Relaxed structures from a DFT study of (CH3)3CN adsorbed on Si-terminated tetragonal MoSi2(112) precovered with 16.9 Si per nm²

They can include metastable forms and reference structures, such as a clean host or a free molecule. Learned potentials proposed many of the starting structures, and made any amorphous part.

A slab (C4H9Mo24NSi81), relaxed in rev-vdW-DF2 with the first 48 atoms held:
119
Lattice="12.8556 0 0 -3.222 9.6417 0 0 0 27.5" pbc="T T F"
Si 3.178 3.18 6
Si 9.606 3.18 6
Si -0.039 6.394 6
Si 6.389 6.394 6
Si 3.172 9.608 6
Si 9.6 9.608 6
Si 5.609 2.397 6.673
Si 12.036 2.397 6.673
Si 2.392 5.611 6.673
Si 8.82 5.611 6.673
Si -0.825 8.825 6.673
Si 5.603 8.825 6.673
Mo 1.581 1.583 7.321
Mo 8.009 1.583 7.321
Mo 4.793 4.797 7.321
Mo 11.22 4.797 7.321
Mo 1.576 8.011 7.321
Mo 8.004 8.011 7.321
Si 3.982 0.769 7.968
Si 10.41 0.769 7.968
Si 0.765 3.983 7.968
Si 7.193 3.983 7.968
Si 3.977 7.197 7.968
Si 10.404 7.197 7.968
Si 3.196 3.199 8.641
Si 9.624 3.199 8.641
Si -0.02 6.413 8.641
Si 6.407 6.413 8.641
Si 3.191 9.627 8.641
Si 9.619 9.627 8.641
Mo 5.597 2.385 9.289
Mo 12.024 2.385 9.289
Mo 2.38 5.599 9.289
Mo 8.808 5.599 9.289
Mo -0.836 8.813 9.289
Mo 5.591 8.813 9.289
Si 1.57 1.571 9.937
Si 7.997 1.571 9.937
Si 4.781 4.785 9.937
Si 11.209 4.785 9.937
Si 1.564 7.999 9.937
Si 7.992 7.999 9.937
Si 4 0.787 10.609
Si 10.428 0.787 10.609
Si 0.784 4.001 10.609
Si 7.212 4.001 10.609
Si 3.995 7.215 10.609
Si 10.423 7.215 10.609
Mo 3.176 3.201 11.302
Mo 9.606 3.186 11.279
Mo -0.022 6.384 11.278
Mo 6.42 6.418 11.319
Mo 3.173 9.626 11.251
Mo 9.633 9.633 11.316
Si 5.577 2.418 11.891
Si 12.018 2.4 11.909
Si 2.361 5.59 11.926
Si -0.829 8.799 11.926
Si 5.609 8.806 11.923
Si 8.835 5.587 12.01
Si 1.601 8.004 12.348
Si 1.638 1.587 12.531
Si 8.021 8.083 12.527
Si 8.016 1.588 12.588
Si 4.788 4.848 12.627
Si 11.133 4.777 12.751
Mo 4.072 0.709 13.234
Mo 10.401 0.817 13.216
Mo 7.117 3.968 13.222
Mo 3.929 7.284 13.184
Mo 0.784 3.942 13.296
Mo -2.314 7.272 13.281
Si 3.223 9.638 13.736
Si 0.021 6.34 13.845
Si 9.429 3.136 13.879
Si 3.179 3.248 13.853
Si 6.763 6.394 13.867
Si 9.615 9.615 13.909
Si 5.95 2.148 14.644
Si 11.611 2.951 14.57
Si 2.911 5.466 14.608
Si 5.368 9.253 14.642
Si 1.603 8.039 14.709
Si -0.781 9.021 14.665
Si 8.72 7.383 15.028
Si 1.086 1.956 15.122
Si 5.976 4.587 15.489
Si 5.078 6.797 15.519
Si 3.441 1.682 15.608
Si 7.75 9.593 15.59
Si -1.661 6.386 15.725
Si 8.151 3.722 15.886
Si 0.423 4.877 15.898
Si -0.406 1.218 16.94
Si 6.851 1.966 16.873
Si 11.636 3.447 16.928
Si 2.553 5.443 16.938
Si 2.216 7.863 16.946
Si -0.83 8.326 16.937
Si 4.227 9.326 16.869
Si 4.723 3.17 17.014
Si 9.762 5.011 17.041
Si 6.34 8.187 16.998
Si 8.649 7.157 17.412
N 0.739 8.353 17.807
Si -2.777 8.971 18.161
H 4.099 0.982 19.301
C 0.795 8.451 19.32
H 2.446 0.335 19.491
H 2.706 7.37 19.507
H 2.869 9.159 19.456
H 0.386 6.331 19.595
H -1.077 7.357 19.656
C 3.5 0.184 19.767
C 2.245 8.324 19.812
C -0.014 7.3 19.937
H 3.576 0.281 20.861
H 2.253 8.352 20.912
H 0.043 7.333 21.036

A slab (C4H9Mo24NSi81), relaxed in rev-vdW-DF2 with the first 48 atoms held:
119
Lattice="12.8556 0 0 -3.222 9.6417 0 0 0 27.5" pbc="T T F"
Si 3.178 3.18 6
Si 9.606 3.18 6
Si -0.039 6.394 6
Si 6.389 6.394 6
Si 3.172 9.608 6
Si 9.6 9.608 6
Si 5.609 2.397 6.673
Si 12.036 2.397 6.673
Si 2.392 5.611 6.673
Si 8.82 5.611 6.673
Si -0.825 8.825 6.673
Si 5.603 8.825 6.673
Mo 1.581 1.583 7.321
Mo 8.009 1.583 7.321
Mo 4.793 4.797 7.321
Mo 11.22 4.797 7.321
Mo 1.576 8.011 7.321
Mo 8.004 8.011 7.321
Si 3.982 0.769 7.968
Si 10.41 0.769 7.968
Si 0.765 3.983 7.968
Si 7.193 3.983 7.968
Si 3.977 7.197 7.968
Si 10.404 7.197 7.968
Si 3.196 3.199 8.641
Si 9.624 3.199 8.641
Si -0.02 6.413 8.641
Si 6.407 6.413 8.641
Si 3.191 9.627 8.641
Si 9.619 9.627 8.641
Mo 5.597 2.385 9.289
Mo 12.024 2.385 9.289
Mo 2.38 5.599 9.289
Mo 8.808 5.599 9.289
Mo -0.836 8.813 9.289
Mo 5.591 8.813 9.289
Si 1.57 1.571 9.937
Si 7.997 1.571 9.937
Si 4.781 4.785 9.937
Si 11.209 4.785 9.937
Si 1.564 7.999 9.937
Si 7.992 7.999 9.937
Si 4 0.787 10.609
Si 10.428 0.787 10.609
Si 0.784 4.001 10.609
Si 7.212 4.001 10.609
Si 3.995 7.215 10.609
Si 10.423 7.215 10.609
Mo 3.184 3.184 11.302
Mo 9.598 3.18 11.293
Mo -0.006 6.381 11.313
Mo 6.418 6.42 11.298
Mo 3.161 9.627 11.281
Mo 9.62 9.636 11.281
Si 5.575 2.409 11.88
Si 12.005 2.411 11.901
Si 2.385 5.603 11.905
Si -0.806 8.778 11.902
Si 5.591 8.823 11.927
Si 8.836 5.585 11.99
Si 1.607 1.595 12.51
Si 1.639 7.966 12.519
Si 8.015 8.089 12.476
Si 7.986 1.601 12.593
Si 4.789 4.823 12.607
Si 11.153 4.789 12.733
Mo 10.381 0.843 13.238
Mo 7.113 3.982 13.215
Mo 4.022 7.239 13.164
Mo -2.349 7.26 13.223
Mo 4.061 0.715 13.295
Mo 0.808 3.939 13.307
Si 6.731 6.423 13.785
Si 3.187 9.533 13.78
Si 9.478 9.578 13.823
Si 3.209 3.127 13.874
Si 9.432 3.183 13.877
Si 0.064 6.376 13.891
Si 2.877 5.367 14.502
Si -1.137 9.257 14.474
Si 5.976 2.127 14.577
Si 11.61 2.953 14.57
Si 5.386 9.443 14.756
Si 8.716 7.36 15.017
Si 1.192 8.282 15.095
Si 1.127 2.106 15.169
Si 6.051 4.707 15.441
Si 11.076 0.055 15.622
Si 5.286 6.999 15.597
Si -1.638 6.505 15.709
Si 3.398 1.518 15.787
Si 8.203 3.882 15.914
Si 0.442 4.827 15.899
Si 3.127 7.561 16.374
Si 4.412 3.503 16.709
Si -0.796 8.585 16.681
Si 6.853 2.111 16.844
Si 11.636 3.465 16.93
Si 2.594 5.269 16.922
Si -0.295 1.275 16.971
Si 4.444 9.52 17.033
Si 9.841 5.127 17.082
Si 6.576 8.338 17.088
Si 8.866 7.348 17.448
N 5.586 2.78 17.866
Si -2.521 9.126 18.304
H 5.008 5.047 19.241
C 5.532 2.927 19.343
H 6.762 4.73 19.341
H 3.351 3.094 19.371
H 3.963 1.427 19.552
H 7.616 2.347 19.651
C 5.774 4.402 19.704
H 6.453 0.992 19.76
C 4.145 2.477 19.826
C 6.609 2.056 19.994
H 5.733 4.554 20.793
H 4.06 2.578 20.918
H 6.581 2.176 21.087

A slab (C4H9Mo24NSi81), relaxed in rev-vdW-DF2 with the first 48 atoms held:
119
Lattice="12.8556 0 0 -3.222 9.6417 0 0 0 27.5" pbc="T T F"
Si 3.178 3.18 6
Si 9.606 3.18 6
Si -0.039 6.394 6
Si 6.389 6.394 6
Si 3.172 9.608 6
Si 9.6 9.608 6
Si 5.609 2.397 6.673
Si 12.036 2.397 6.673
Si 2.392 5.611 6.673
Si 8.82 5.611 6.673
Si -0.825 8.825 6.673
Si 5.603 8.825 6.673
Mo 1.581 1.583 7.321
Mo 8.009 1.583 7.321
Mo 4.793 4.797 7.321
Mo 11.22 4.797 7.321
Mo 1.576 8.011 7.321
Mo 8.004 8.011 7.321
Si 3.982 0.769 7.968
Si 10.41 0.769 7.968
Si 0.765 3.983 7.968
Si 7.193 3.983 7.968
Si 3.977 7.197 7.968
Si 10.404 7.197 7.968
Si 3.196 3.199 8.641
Si 9.624 3.199 8.641
Si -0.02 6.413 8.641
Si 6.407 6.413 8.641
Si 3.191 9.627 8.641
Si 9.619 9.627 8.641
Mo 5.597 2.385 9.289
Mo 12.024 2.385 9.289
Mo 2.38 5.599 9.289
Mo 8.808 5.599 9.289
Mo -0.836 8.813 9.289
Mo 5.591 8.813 9.289
Si 1.57 1.571 9.937
Si 7.997 1.571 9.937
Si 4.781 4.785 9.937
Si 11.209 4.785 9.937
Si 1.564 7.999 9.937
Si 7.992 7.999 9.937
Si 4 0.787 10.609
Si 10.428 0.787 10.609
Si 0.784 4.001 10.609
Si 7.212 4.001 10.609
Si 3.995 7.215 10.609
Si 10.423 7.215 10.609
Mo 3.184 3.186 11.289
Mo 9.604 3.179 11.281
Mo -0.01 6.388 11.307
Mo 6.409 6.426 11.313
Mo 3.161 9.62 11.264
Mo 9.62 9.634 11.253
Si 5.575 2.407 11.888
Si 12.03 2.415 11.89
Si 2.381 5.608 11.925
Si -0.81 8.78 11.912
Si 5.595 8.82 11.922
Si 8.842 5.58 11.999
Si 1.628 7.97 12.541
Si 8.026 8.086 12.471
Si 1.59 1.594 12.561
Si 7.985 1.588 12.607
Si 4.791 4.83 12.633
Si 11.172 4.795 12.717
Mo 10.414 0.862 13.204
Mo 7.117 3.972 13.217
Mo -2.37 7.253 13.187
Mo 4.014 7.261 13.209
Mo 4.055 0.729 13.298
Mo 0.822 3.958 13.277
Si 3.228 3.142 13.841
Si 9.462 3.192 13.846
Si 6.801 6.392 13.821
Si 3.173 9.546 13.78
Si 9.48 9.574 13.793
Si 0.028 6.392 13.913
Si 11.647 2.967 14.543
Si 2.918 5.364 14.539
Si -1.201 9.383 14.479
Si 5.963 2.144 14.623
Si 5.416 9.43 14.606
Si 8.754 7.394 15.068
Si 1.052 8.371 15.101
Si 1.251 2.544 15.422
Si 6.042 4.642 15.502
Si 11.095 0.112 15.57
Si 5.375 6.944 15.622
Si -1.743 6.574 15.653
Si 3.464 1.608 15.778
Si 8.2 3.757 15.844
Si 0.539 4.913 15.965
Si 3.127 7.604 16.055
Si -0.897 8.619 16.67
Si 4.465 9.507 16.822
Si -0.245 1.334 16.906
Si 6.866 2.059 16.857
Si -1.163 3.503 16.916
Si 9.873 5.008 16.923
Si 2.667 5.38 16.934
Si 4.728 3.282 16.988
Si 6.585 8.41 17.062
Si 8.872 7.567 17.537
N 9.221 5.989 18.227
Si -2.496 9.322 18.359
H 9.253 3.439 19.204
H 7.578 4.065 19.224
C 8.563 4.136 19.709
C 9.092 5.575 19.655
H -1.665 5.004 19.821
H 7.106 6.45 19.885
C 10.469 5.665 20.328
H -2.002 6.694 20.28
H 8.447 7.55 20.336
C 8.098 6.505 20.359
H 8.461 3.802 20.753
H 10.408 5.361 21.384
H 7.991 6.214 21.415
